Relaxed structures from a DFT study of one Li atom on free-standing monolayer 1H-MoS2 with Nb in place of one Mo

They can include metastable forms and reference structures, such as a clean host or a free molecule. Learned potentials proposed many of the starting structures, and made any amorphous part.

A slab (LiMo26NbS54), relaxed in r2SCAN+rVV10:
82
Lattice="14.2758 8.2421 0 -14.2758 8.2421 0 0 0 17" pbc="T T F"
S -3.175 1.832 6.217
S 3.173 1.833 6.219
S -0.001 1.874 6.206
S -7.931 4.578 6.2
S -4.76 4.579 6.202
S -1.592 4.587 6.206
S 1.591 4.588 6.207
S 4.758 4.578 6.205
S 7.929 4.578 6.204
S -12.656 7.306 6.206
S -9.51 7.327 6.208
S -6.344 7.325 6.2
S -3.174 7.33 6.197
S -0.002 7.329 6.2
S 3.172 7.33 6.197
S 6.342 7.323 6.199
S 9.508 7.325 6.208
S 12.653 7.305 6.207
S -7.933 10.074 6.206
S -4.764 10.072 6.201
S -1.588 10.075 6.203
S 1.585 10.074 6.201
S 4.762 10.072 6.197
S 7.933 10.073 6.203
S -3.179 12.813 6.209
S -0.002 12.818 6.217
S 3.175 12.813 6.207
Nb -0.001 0.001 7.768
Mo -4.764 2.75 7.765
Mo -1.606 2.769 7.773
Mo 1.604 2.77 7.774
Mo 4.762 2.751 7.768
Mo -9.512 5.491 7.762
Mo -6.344 5.495 7.757
Mo -3.177 5.505 7.758
Mo -0.001 5.502 7.761
Mo 3.175 5.506 7.76
Mo 6.343 5.495 7.76
Mo 9.51 5.491 7.765
Mo -11.078 8.248 7.775
Mo -7.922 8.24 7.762
Mo -4.76 8.241 7.757
Mo -1.589 8.243 7.756
Mo 1.586 8.243 7.755
Mo 4.759 8.242 7.755
Mo 7.92 8.24 7.76
Mo 11.075 8.248 7.774
Mo -6.347 10.988 7.761
Mo -3.181 10.981 7.761
Mo -0.001 10.983 7.765
Mo 3.179 10.981 7.758
Mo 6.345 10.988 7.756
Mo -1.597 13.71 7.775
Mo 1.593 13.71 7.773
S -3.187 1.839 9.325
S 3.183 1.839 9.327
S -7.926 4.575 9.315
S -4.762 4.586 9.316
S -1.597 4.603 9.32
S 1.594 4.604 9.321
S 4.76 4.586 9.319
S 7.924 4.576 9.319
S -9.495 7.322 9.322
S -6.34 7.324 9.315
S -3.175 7.333 9.315
S -0.001 7.333 9.314
S 3.173 7.334 9.314
S 6.337 7.326 9.316
S 9.492 7.323 9.323
S -7.926 10.073 9.32
S -4.764 10.068 9.317
S -1.591 10.068 9.317
S 1.59 10.068 9.315
S 4.764 10.069 9.313
S 7.924 10.074 9.317
S -3.189 12.801 9.324
S -0.001 12.804 9.326
S 3.187 12.801 9.32
S -0.002 1.899 9.352
S 12.632 7.295 9.353
S 1.641 15.534 9.353
Li 14.275 8.241 10.803

A slab (LiMo26NbS54), relaxed in r2SCAN+rVV10:
82
Lattice="14.2758 8.2421 0 -14.2758 8.2421 0 0 0 17" pbc="T T F"
S -3.17 1.83 6.225
S 3.168 1.836 6.207
S -0.002 1.873 6.201
S -7.927 4.578 6.196
S -4.759 4.58 6.205
S -1.588 4.59 6.218
S 1.591 4.593 6.205
S 4.755 4.582 6.198
S 7.924 4.575 6.193
S -9.511 7.324 6.194
S -6.346 7.323 6.196
S -3.176 7.328 6.2
S 0.003 7.331 6.2
S 3.176 7.332 6.196
S 6.345 7.326 6.195
S 9.508 7.319 6.2
S -7.937 10.072 6.194
S -4.766 10.069 6.192
S -1.589 10.071 6.195
S 1.589 10.076 6.194
S 4.766 10.073 6.193
S 7.936 10.075 6.202
S -3.182 12.809 6.195
S -0.003 12.819 6.199
S 3.181 12.813 6.192
S -1.625 15.543 6.183
S 1.617 15.547 6.179
Mo 3.18 10.986 7.75
Mo 4.759 2.75 7.755
Mo -4.766 2.756 7.767
Mo -1.592 2.765 7.772
Mo 1.6 2.775 7.769
Mo -9.513 5.491 7.752
Mo -6.347 5.496 7.759
Mo -3.185 5.507 7.765
Mo 0.013 5.51 7.766
Mo 3.177 5.507 7.76
Mo 6.343 5.494 7.752
Mo -11.087 8.24 7.756
Mo -7.929 8.239 7.752
Mo -4.764 8.243 7.753
Mo -1.587 8.244 7.755
Mo 1.591 8.25 7.754
Mo 4.762 8.245 7.752
Mo 7.926 8.238 7.756
Mo 11.085 8.224 7.766
Mo -6.351 10.986 7.75
Mo -3.182 10.981 7.751
Mo 0 10.987 7.751
Mo 6.346 10.989 7.754
Mo -4.768 13.726 7.753
Mo -1.6 13.715 7.757
Mo 1.597 13.718 7.752
Nb -0.003 16.468 7.761
S 0.023 1.852 9.345
S -4.77 4.588 9.321
S -1.589 4.622 9.322
S 1.602 4.601 9.324
S 4.763 4.582 9.312
S -9.508 7.322 9.31
S -6.348 7.329 9.312
S -3.18 7.343 9.314
S 0.007 7.346 9.313
S 3.178 7.339 9.312
S 6.342 7.324 9.311
S 9.498 7.309 9.315
S -11.092 10.073 9.311
S -7.932 10.072 9.308
S -4.768 10.072 9.309
S -1.589 10.075 9.308
S 1.59 10.08 9.307
S 4.761 10.074 9.309
S 7.921 10.071 9.314
S 11.081 10.057 9.32
S -6.353 12.813 9.309
S -3.185 12.803 9.311
S 0.001 12.814 9.306
S 3.181 12.811 9.309
S 6.342 12.82 9.312
S -1.622 15.531 9.339
S 1.626 15.537 9.332
Li -1.579 2.759 10.821

A slab (LiMo26NbS54), relaxed in r2SCAN+rVV10:
82
Lattice="14.2758 8.2421 0 -14.2758 8.2421 0 0 0 17" pbc="T T F"
S -0.002 1.865 6.17
S -7.929 4.578 6.179
S -4.758 4.578 6.178
S -1.59 4.585 6.18
S 1.587 4.586 6.18
S 4.755 4.578 6.178
S 7.926 4.578 6.178
S -12.652 7.307 6.183
S -9.505 7.327 6.183
S -6.339 7.324 6.176
S -3.171 7.328 6.178
S -0.002 7.328 6.181
S 3.168 7.328 6.177
S 6.336 7.324 6.176
S 9.502 7.327 6.183
S 12.649 7.307 6.184
S -11.102 10.072 6.189
S -7.93 10.072 6.178
S -4.76 10.072 6.178
S -1.584 10.073 6.187
S 1.581 10.073 6.187
S 4.757 10.072 6.178
S 7.927 10.073 6.179
S 11.098 10.072 6.189
S -3.181 12.814 6.186
S -0.002 12.817 6.207
S 3.177 12.814 6.186
Mo 4.762 2.749 7.737
Mo -1.598 2.763 7.743
Mo 1.595 2.764 7.742
Mo -9.508 5.492 7.74
Mo -6.342 5.494 7.734
Mo -3.174 5.501 7.736
Mo -0.002 5.499 7.738
Mo 3.171 5.501 7.735
Mo 6.339 5.494 7.734
Mo 9.505 5.492 7.74
Mo -11.072 8.247 7.75
Mo -7.919 8.24 7.737
Mo -4.757 8.241 7.735
Mo -1.588 8.24 7.74
Mo 1.585 8.24 7.739
Mo 4.754 8.241 7.734
Mo 7.915 8.24 7.737
Mo 11.068 8.247 7.75
Mo -6.346 10.988 7.735
Mo -3.18 10.982 7.741
Mo 3.176 10.982 7.741
Mo 6.343 10.988 7.735
Mo 9.511 10.991 7.738
Nb -0.002 0.006 7.751
Mo -0.001 10.975 7.753
Mo -1.608 13.717 7.751
Mo 1.605 13.717 7.751
S -3.185 1.844 9.296
S 3.182 1.844 9.295
S -0.001 1.881 9.322
S -7.923 4.576 9.293
S -4.76 4.582 9.292
S -1.593 4.592 9.296
S 1.59 4.592 9.296
S 4.757 4.581 9.291
S 7.92 4.576 9.292
S -12.63 7.313 9.329
S -9.488 7.324 9.299
S -6.337 7.323 9.293
S -3.175 7.326 9.294
S -0.001 7.325 9.296
S 3.172 7.326 9.294
S 6.333 7.323 9.292
S 9.485 7.324 9.299
S 12.627 7.313 9.329
S -7.927 10.074 9.292
S -4.766 10.068 9.294
S -1.596 10.061 9.3
S 1.593 10.061 9.3
S 4.762 10.068 9.294
S 7.924 10.073 9.293
S -3.196 12.805 9.301
S -0.001 12.803 9.306
S 3.192 12.805 9.301
Li -0.002 14.718 10.83
